Relaxed structures: C2/m Sb2AsS2(20-1) on P-3m1 BaMg2As2(0001)

3 cells of Sb2AsS2(20-1) on 8 of BaMg2As2(0001), with [1-12] along [5-4-10]; the film is strained by +2.8% and −0.6% in the plane and −0.2% along its normal. The learned potential PET-MAD placed the film on the substrate, for up to three pairs of terminations. DFT then relaxed up to 6 Å on each side of the interface, with the rest of the substrate held and the rest of the film rigid, and the same atoms of each slab alone.

The interface (78 As, 24 Ba, 48 Mg, 60 S and 60 Sb atoms), relaxed in r2SCAN+rVV10:
270
Lattice="-2.234 11.6083 0 -11.1701 -3.8694 0 0 0 61.44" pbc="T T F"
Mg -8.94 -2.578 6.796
Mg -11.175 1.292 6.796
Mg -6.706 1.292 6.796
Mg -2.239 1.292 6.796
Mg -8.94 5.161 6.796
Mg -4.473 5.161 6.796
Mg -6.706 9.03 6.796
Mg -2.239 9.03 6.796
As -11.173 -1.29 7.373
As -6.705 -1.29 7.373
As -8.939 2.58 7.373
As -4.471 2.58 7.373
As -11.173 6.449 7.373
As -6.705 6.449 7.373
As -2.237 6.449 7.373
As -4.471 10.319 7.373
Ba -11.168 -3.865 9.57
Ba -8.934 0.005 9.57
Ba -4.466 0.005 9.57
Ba -11.168 3.874 9.57
Ba -6.7 3.874 9.57
Ba -2.232 3.874 9.57
Ba -8.934 7.744 9.57
Ba -4.466 7.744 9.57
As -8.936 -2.58 11.676
As -11.17 1.29 11.676
As -6.702 1.29 11.676
As -2.234 1.29 11.676
As -8.936 5.159 11.676
As -4.468 5.159 11.676
As -6.702 9.029 11.676
As -2.234 9.029 11.676
Mg -11.17 -1.29 12.475
Mg -6.702 -1.29 12.475
Mg -8.936 2.58 12.475
Mg -4.468 2.58 12.475
Mg -11.17 6.449 12.475
Mg -6.702 6.449 12.475
Mg -2.234 6.449 12.475
Mg -4.468 10.319 12.475
Mg -8.936 -2.58 14.372
Mg -11.17 1.29 14.372
Mg -6.702 1.29 14.372
Mg -2.234 1.29 14.372
Mg -8.936 5.159 14.372
Mg -4.468 5.159 14.372
Mg -6.702 9.029 14.372
Mg -2.234 9.029 14.372
As -11.17 -1.29 15.17
As -6.702 -1.29 15.17
As -8.936 2.58 15.17
As -4.468 2.58 15.17
As -11.17 6.449 15.17
As -6.702 6.449 15.17
As -2.234 6.449 15.17
As -4.468 10.319 15.17
Ba -8.936 0 17.288
Ba -4.468 0 17.288
Ba 0 0 17.288
Ba -11.17 3.869 17.288
Ba -6.702 3.869 17.288
Ba -2.234 3.869 17.288
Ba -8.936 7.739 17.288
Ba -4.468 7.739 17.288
As -8.936 -2.58 19.405
As -11.17 1.29 19.405
As -6.702 1.29 19.405
As -2.234 1.29 19.405
As -8.936 5.159 19.405
As -4.468 5.159 19.405
As -6.702 9.029 19.405
As -2.234 9.029 19.405
Mg -11.17 -1.29 20.203
Mg -6.702 -1.29 20.203
Mg -8.936 2.58 20.203
Mg -4.468 2.58 20.203
Mg -11.17 6.449 20.203
Mg -6.702 6.449 20.203
Mg -2.234 6.449 20.203
Mg -4.468 10.319 20.203
Mg -8.936 -2.58 22.101
Mg -11.17 1.29 22.101
Mg -6.702 1.29 22.101
Mg -2.234 1.29 22.101
Mg -8.936 5.159 22.101
Mg -4.468 5.159 22.101
Mg -6.702 9.029 22.101
Mg -2.234 9.029 22.101
As -11.17 -1.29 22.899
As -6.702 -1.29 22.899
As -8.936 2.58 22.899
As -4.468 2.58 22.899
As -11.17 6.449 22.899
As -6.702 6.449 22.899
As -2.234 6.449 22.899
As -4.468 10.319 22.899
Ba -11.129 -3.845 25.022
Ba -4.478 -0.018 24.986
Ba -11.204 3.87 24.978
Ba -6.675 3.858 24.966
Ba -2.208 3.879 25.04
Ba -8.922 7.784 25.022
Ba -8.961 -0.057 25.053
Ba -4.487 7.75 25.058
As -8.917 5.169 26.87
As -2.186 1.31 26.966
As -6.747 1.297 27.053
As -8.889 -2.626 27.228
As -11.216 1.258 27.244
As -2.263 9.107 27.202
As -4.461 5.057 27.327
As -6.701 9.03 27.294
Mg -8.972 2.669 27.623
Mg -4.434 2.332 27.802
Mg -11.038 6.349 27.828
Mg -6.795 6.36 27.949
Mg -4.53 10.502 27.858
Mg -6.734 -1.183 28.017
Mg -2.322 6.609 28.028
Mg -11.151 -1.455 28.151
Sb -11.729 1.718 30.201
Sb -4.399 4.514 30.19
Sb -8.039 3.013 30.339
As -1.925 3.26 30.29
S -11.135 5.109 30.279
Sb -2.364 9.951 30.309
As -9.292 0.611 30.434
As -5.593 1.975 30.377
S -7.362 6.412 30.411
S -3.554 7.657 30.39
Sb -10.024 7.996 30.431
Sb -6.273 8.976 30.443
S -2.829 -0.239 30.482
S -10.181 -2.634 30.572
S -6.454 -1.407 30.625
S -8.409 3.736 32.604
S -12.141 2.47 32.723
As -1.77 2.876 32.707
As -5.357 1.715 32.81
Sb -10.938 5.037 32.801
S -9.869 7.519 32.829
S -2.22 9.948 32.834
As -9.267 0.365 32.856
Sb -2.965 0.473 32.896
S -4.691 5.089 32.854
Sb -6.985 6.23 32.887
Sb -3.308 7.344 32.924
S -6.041 8.662 32.947
Sb -10.469 -2.047 33.001
Sb -6.774 -0.533 33.253
Sb -9.936 2.23 35.604
Sb -6.213 3.52 35.604
Sb -2.489 4.81 35.604
As -11.193 -0.142 35.849
As -7.47 1.148 35.849
As -3.747 2.438 35.849
S -9.155 5.685 35.825
S -5.432 6.975 35.825
S -1.709 8.265 35.825
Sb -11.739 6.929 35.872
Sb -8.015 8.219 35.872
Sb -4.292 9.509 35.872
S -8.228 -2.269 36.129
S -4.505 -0.979 36.129
S -0.782 0.31 36.129
S -10.243 2.935 37.982
S -6.52 4.225 37.982
S -2.797 5.515 37.982
Sb -8.977 5.341 38.238
Sb -5.254 6.63 38.238
Sb -1.531 7.92 38.238
As -11.008 -0.482 38.257
As -7.285 0.808 38.257
As -3.561 2.098 38.257
S -11.557 6.59 38.283
S -7.834 7.88 38.283
S -4.11 9.17 38.283
Sb -8.543 -1.563 38.506
Sb -4.82 -0.273 38.506
Sb -1.097 1.016 38.506
Sb -11.758 1.477 41.029
Sb -8.034 2.767 41.029
Sb -4.311 4.057 41.029
As -9.291 0.395 41.275
As -5.568 1.685 41.275
As -1.845 2.975 41.275
S -10.977 4.932 41.251
S -7.253 6.222 41.251
Sb -9.837 7.466 41.297
S -3.53 7.512 41.251
Sb -6.113 8.756 41.297
Sb -2.39 10.046 41.297
S -10.05 -3.022 41.554
S -6.326 -1.732 41.554
S -2.603 -0.442 41.554
S -12.065 2.182 43.408
S -8.341 3.472 43.408
S -4.618 4.762 43.408
As -9.106 0.055 43.683
As -5.383 1.345 43.683
As -1.659 2.635 43.683
Sb -10.799 4.588 43.663
Sb -7.075 5.878 43.663
S -9.655 7.127 43.708
Sb -3.352 7.167 43.663
S -5.932 8.417 43.708
S -2.208 9.707 43.708
Sb -10.365 -2.316 43.931
Sb -6.641 -1.026 43.931
Sb -2.918 0.264 43.931
Sb -9.856 2.014 46.454
Sb -6.132 3.304 46.454
Sb -2.409 4.594 46.454
As -11.113 -0.358 46.7
As -7.389 0.932 46.7
As -3.666 2.222 46.7
S -9.075 5.469 46.676
Sb -11.658 6.713 46.723
S -5.351 6.759 46.676
Sb -7.935 8.003 46.723
S -1.628 8.049 46.676
Sb -4.211 9.293 46.723
S -8.148 -2.485 46.98
S -4.424 -1.195 46.98
S -0.701 0.095 46.98
S -10.163 2.719 48.833
S -6.439 4.009 48.833
S -2.716 5.299 48.833
As -10.928 -0.697 49.108
As -7.204 0.592 49.108
As -3.481 1.882 49.108
Sb -12.62 3.835 49.088
Sb -8.897 5.125 49.088
S -11.476 6.374 49.133
Sb -5.173 6.415 49.088
S -7.753 7.664 49.133
S -4.03 8.954 49.133
Sb -8.463 -1.779 49.356
Sb -4.739 -0.489 49.356
Sb -1.016 0.8 49.356
Sb -11.682 1.266 51.908
Sb -7.959 2.556 51.908
Sb -4.235 3.845 51.908
As -9.21 0.187 52.139
As -5.486 1.477 52.139
As -1.763 2.767 52.139
S -10.913 4.701 52.085
S -7.189 5.99 52.085
Sb -9.678 7.241 52.146
S -3.466 7.28 52.085
Sb -5.955 8.531 52.146
Sb -2.232 9.821 52.146
S -9.971 -3.257 52.378
S -6.248 -1.968 52.378
S -2.525 -0.678 52.378
S -12.015 1.977 54.265
S -8.292 3.267 54.265
S -4.569 4.556 54.265
As -9.03 -0.191 54.526
As -5.306 1.099 54.526
As -1.583 2.389 54.526
Sb -10.803 4.374 54.498
Sb -7.08 5.664 54.498
S -9.575 6.913 54.549
Sb -3.356 6.953 54.498
S -5.852 8.203 54.549
S -2.129 9.493 54.549
Sb -10.29 -2.552 54.71
Sb -6.567 -1.263 54.71
Sb -2.844 0.027 54.71

The strained slab of C2/m Sb2AsS2(20-1) alone (30 As, 60 S and 60 Sb atoms), relaxed in r2SCAN+rVV10:
150
Lattice="-2.234 11.6083 0 -11.1701 -3.8694 0 0 0 38.4" pbc="T T F"
Sb -11.795 1.672 6.956
Sb -8.072 2.962 6.955
Sb -4.348 4.252 6.955
As -9.327 0.592 7.134
As -5.604 1.882 7.134
As -1.88 3.172 7.135
S -11.032 5.131 7.123
S -7.309 6.421 7.123
S -3.585 7.711 7.124
Sb -9.776 7.682 7.169
Sb -6.052 8.971 7.169
Sb -2.329 10.261 7.169
S -10.074 -2.835 7.425
S -6.35 -1.545 7.425
S -2.627 -0.255 7.425
S -12.127 2.388 9.287
S -8.403 3.678 9.286
S -4.68 4.968 9.286
As -9.163 0.253 9.537
As -5.439 1.542 9.537
As -1.716 2.832 9.538
Sb -10.928 4.794 9.526
Sb -7.205 6.084 9.526
Sb -3.481 7.374 9.527
S -9.693 7.335 9.572
S -5.969 8.625 9.572
S -2.246 9.915 9.572
Sb -10.416 -2.111 9.785
Sb -6.693 -0.822 9.785
Sb -2.97 0.468 9.785
Sb -9.908 2.208 12.323
Sb -6.185 3.498 12.323
Sb -2.462 4.788 12.323
S -9.127 5.663 12.545
S -5.404 6.953 12.545
S -1.681 8.243 12.545
As -11.165 -0.163 12.569
As -7.442 1.126 12.569
As -3.719 2.416 12.569
Sb -11.711 6.907 12.592
Sb -7.987 8.197 12.592
Sb -4.264 9.487 12.592
S -8.2 -2.291 12.849
S -4.477 -1.001 12.849
S -0.754 0.289 12.849
S -10.215 2.913 14.702
S -6.492 4.203 14.702
S -2.769 5.493 14.702
As -10.98 -0.503 14.977
As -7.257 0.786 14.977
As -3.533 2.076 14.977
Sb -12.673 4.029 14.957
Sb -8.949 5.319 14.957
S -11.529 6.568 15.002
Sb -5.226 6.609 14.957
S -7.806 7.858 15.002
S -4.082 9.148 15.002
Sb -8.515 -1.585 15.226
Sb -4.792 -0.295 15.226
Sb -1.069 0.995 15.226
Sb -11.73 1.455 17.749
Sb -8.006 2.745 17.749
Sb -4.283 4.035 17.749
As -9.263 0.373 17.994
As -5.54 1.663 17.994
As -1.817 2.953 17.994
S -10.949 4.91 17.97
S -7.225 6.2 17.97
Sb -9.809 7.444 18.017
S -3.502 7.49 17.97
Sb -6.085 8.734 18.017
Sb -2.362 10.024 18.017
S -10.022 -3.044 18.274
S -6.298 -1.754 18.274
S -2.575 -0.464 18.274
S -12.037 2.161 20.128
S -8.313 3.45 20.128
S -4.59 4.74 20.128
As -9.078 0.034 20.402
As -5.355 1.323 20.402
As -1.631 2.613 20.402
Sb -10.771 4.566 20.383
Sb -7.047 5.856 20.383
S -9.627 7.105 20.428
Sb -3.324 7.146 20.383
S -5.904 8.395 20.428
S -2.18 9.685 20.428
Sb -10.337 -2.338 20.651
Sb -6.613 -1.048 20.651
Sb -2.89 0.242 20.651
Sb -9.828 1.992 23.174
Sb -6.104 3.282 23.174
Sb -2.381 4.572 23.174
As -11.085 -0.379 23.42
As -7.361 0.91 23.42
As -3.638 2.2 23.42
S -9.047 5.447 23.396
Sb -11.63 6.691 23.442
S -5.323 6.737 23.396
Sb -7.907 7.981 23.442
S -1.6 8.027 23.396
Sb -4.183 9.271 23.442
S -8.12 -2.507 23.699
S -4.396 -1.217 23.699
S -0.673 0.073 23.699
S -10.135 2.698 25.553
S -6.411 3.987 25.553
S -2.688 5.277 25.553
As -10.9 -0.719 25.828
As -7.176 0.571 25.828
As -3.453 1.86 25.828
Sb -12.592 3.813 25.808
Sb -8.869 5.103 25.808
Sb -5.145 6.393 25.808
S -11.448 6.352 25.853
S -7.725 7.642 25.853
S -4.002 8.932 25.853
Sb -8.435 -1.801 26.076
Sb -4.711 -0.511 26.076
Sb -0.988 0.779 26.076
Sb -11.654 1.244 28.628
Sb -7.931 2.534 28.628
Sb -4.207 3.824 28.628
S -10.885 4.679 28.804
S -7.161 5.969 28.804
S -3.438 7.259 28.804
As -9.182 0.166 28.858
As -5.458 1.456 28.858
As -1.735 2.745 28.858
Sb -9.65 7.219 28.866
Sb -5.927 8.509 28.866
Sb -2.204 9.799 28.866
S -9.943 -3.279 29.098
S -6.22 -1.989 29.098
S -2.497 -0.699 29.098
S -11.987 1.955 30.985
S -8.264 3.245 30.985
S -4.541 4.535 30.985
As -9.002 -0.213 31.246
As -5.278 1.077 31.246
As -1.555 2.367 31.246
Sb -10.775 4.352 31.218
Sb -7.052 5.642 31.218
Sb -3.328 6.932 31.218
S -9.547 6.891 31.269
S -5.824 8.181 31.269
S -2.101 9.471 31.269
Sb -10.262 -2.574 31.43
Sb -6.539 -1.284 31.43
Sb -2.816 0.005 31.43
